Relaxed structures from a DFT study of the reaction C4H9S* → C4H8 + SH* at a full inhibitor layer of butanethiol (bound by BuSH → C4H9S* + H*; 0.7 per nm²) on dried amorphous SiO2, with strained, exposed Si and 1.4 free OH per nm²

They can include metastable forms and reference structures, such as a clean host or a free molecule. Learned potentials proposed many of the starting structures, and made any amorphous part.

A slab (C4H18O58SSi29), relaxed in r2SCAN+rVV10 with the first 34 atoms held:
110
Lattice="12.0481 0 0 -0.1842 12.0409 0 0 0 27.5" pbc="T T F"
H 6.495 8.504 6
H 1.397 2.37 6.221
H 5.891 4.253 6.189
H 11.44 11.547 6.235
O 0.269 11.591 6.618
O 0.771 2.226 6.933
O 8.161 3.645 7.092
H 10.633 4.226 7.212
Si 6.606 3.958 7.436
Si 6.571 8.685 7.449
Si 0.771 0.764 7.654
O 7.192 10.182 7.743
H 2.94 4.14 7.884
Si 9.444 3.98 8.027
O 5.941 2.668 8.148
O 7.549 7.546 8.092
O 5.076 8.57 8.086
O 2.237 0.405 8.21
O 6.488 5.182 8.481
O 9.145 0.083 8.704
O 11.695 0.874 8.784
O 9.067 5.368 8.81
O 3.884 10.753 8.875
O 9.703 2.679 8.951
Si 7.654 6.183 8.968
Si 7.948 10.878 9
Si 3.326 0.06 9.347
Si 10.2 1.178 9.301
Si 4.285 9.267 9.312
O 8.806 9.659 9.647
O 2.968 8.441 9.835
O 6.863 11.426 10.101
O 5.329 9.28 10.562
O 2.308 11.819 10.685
Si 3.092 4.315 9.329
O 3.136 5.905 9.505
Si 5.372 2.489 9.631
O 4.467 1.157 9.663
O 4.439 3.736 10.012
O 1.879 3.607 10.126
O 7.337 6.405 10.541
O 6.686 2.554 10.551
Si 2.855 7.037 10.593
O 10.438 1.148 10.893
O 1.378 6.765 11.212
Si 9.073 9.464 11.265
O 11.792 3.385 11.434
Si 1.351 3.356 11.631
O 10.514 10.073 11.621
O 9.124 3.243 11.698
O 4.057 7.128 11.686
Si 7.087 11.58 11.718
Si 7.713 2.434 11.762
Si 10.549 2.456 11.841
O 8.955 7.942 11.795
O 8.14 0.882 11.903
Si 7.66 6.972 12.019
Si 4.998 8.437 11.968
Si 1.947 0.303 12.102
O 7.974 10.301 12.124
O 1.939 1.939 12.196
O 0.246 11.863 12.279
O 6.398 7.868 12.544
O 1.75 4.607 12.616
Si 1.131 6.127 12.691
O 5.878 11.767 12.796
Si 11.32 10.725 12.853
O 4.196 9.396 12.997
O 6.947 2.844 13.1
O 7.949 5.806 13.107
O 2.634 11.6 13.238
O 11.657 6.034 13.253
O 10.874 2.021 13.359
O 0.139 9.516 13.477
O 1.831 7.256 13.644
O 10.333 11.492 13.921
Si 3.385 10.38 14.009
Si 1.047 8.505 14.363
Si 10.319 0.992 14.473
Si 5.879 11.841 14.466
H 3.398 1.787 14.623
Si 7.478 2.396 14.566
O 8.753 1.375 14.681
H 3.408 4.295 14.652
Si 8.193 5.456 14.696
H 1.225 2.96 14.899
Si 11.303 6.245 14.856
O 2.287 9.483 14.854
O 4.47 11.168 14.934
H 1.068 0.462 15.004
O 6.28 1.349 15.021
O 9.706 5.997 15.018
H 7.934 11.092 14.952
O 7.961 3.868 15.125
O 7.011 10.849 15.062
O -0.085 7.712 15.27
H 4.887 3.67 15.379
C 3.178 2.332 15.545
C 3.804 3.721 15.491
H 7.014 7.178 15.516
O 7.12 6.23 15.621
C 1.668 2.423 15.743
O 0.04 5.185 15.79
C 0.98 1.079 15.901
H 11.713 4.306 15.91
S 11.241 1.293 16.331
H 3.624 1.75 16.359
H 3.593 4.281 16.405
H 1.466 3.026 16.634
H 1.404 0.506 16.727

A slab (H10O58SSi29), relaxed in r2SCAN+rVV10 with the first 34 atoms held:
98
Lattice="12.0481 0 0 -0.1842 12.0409 0 0 0 27.5" pbc="T T F"
H 6.495 8.504 6
H 1.397 2.37 6.221
H 5.891 4.253 6.189
H 11.44 11.547 6.235
O 0.269 11.591 6.618
O 0.771 2.226 6.933
O 8.161 3.645 7.092
H 10.633 4.226 7.212
Si 6.606 3.958 7.436
Si 6.571 8.685 7.449
Si 0.771 0.764 7.654
O 7.192 10.182 7.743
H 2.94 4.14 7.884
Si 9.444 3.98 8.027
O 5.941 2.668 8.148
O 7.549 7.546 8.092
O 5.076 8.57 8.086
O 2.237 0.405 8.21
O 6.488 5.182 8.481
O 9.145 0.083 8.704
O 11.695 0.874 8.784
O 9.067 5.368 8.81
O 3.884 10.753 8.875
O 9.703 2.679 8.951
Si 7.654 6.183 8.968
Si 7.948 10.878 9
Si 3.326 0.06 9.347
Si 10.2 1.178 9.301
Si 4.285 9.267 9.312
O 8.806 9.659 9.647
O 2.968 8.441 9.835
O 6.863 11.426 10.101
O 5.329 9.28 10.562
O 2.308 11.819 10.685
Si 3.094 4.314 9.327
O 3.149 5.905 9.497
Si 5.371 2.487 9.63
O 4.468 1.155 9.662
O 4.441 3.734 10.013
O 1.881 3.607 10.124
O 6.685 2.546 10.55
O 7.342 6.401 10.543
Si 2.861 7.033 10.586
O 10.439 1.149 10.892
O 1.382 6.755 11.194
Si 9.073 9.465 11.265
O 11.793 3.389 11.432
Si 1.355 3.356 11.631
O 10.516 10.069 11.623
O 9.121 3.25 11.682
O 4.06 7.127 11.682
Si 7.087 11.583 11.717
Si 7.714 2.436 11.759
Si 10.546 2.466 11.829
O 8.954 7.944 11.796
O 8.143 0.885 11.909
Si 7.662 6.972 12.022
Si 4.998 8.437 11.968
Si 1.946 0.3 12.106
O 7.977 10.306 12.126
O 1.931 1.935 12.192
O 0.245 11.854 12.292
O 6.398 7.867 12.544
O 1.759 4.605 12.611
Si 1.138 6.123 12.675
O 5.875 11.771 12.789
Si 11.316 10.717 12.86
O 4.196 9.398 12.995
O 6.954 2.854 13.096
O 7.96 5.814 13.117
O 11.661 6.034 13.227
O 2.629 11.602 13.247
O 10.852 2.027 13.35
O 0.115 9.508 13.507
O 1.833 7.261 13.621
O 10.311 11.489 13.916
Si 3.382 10.379 14.01
Si 10.298 0.989 14.449
Si 1.048 8.491 14.366
Si 5.872 11.846 14.46
Si 7.466 2.405 14.567
O 8.748 1.391 14.697
Si 8.212 5.456 14.704
Si 11.335 6.204 14.84
O 2.286 9.475 14.85
H 7.933 11.041 14.854
O 4.468 11.169 14.933
O 6.266 1.357 15.011
O 9.741 5.95 15.023
O 7.947 3.873 15.133
O 7.011 10.857 15.051
O -0.063 7.671 15.275
H 7.075 7.203 15.537
O 7.165 6.254 15.64
O 0.107 5.122 15.719
H 0.421 0.893 15.837
H 11.815 4.226 15.806
S 11.273 1.303 16.299
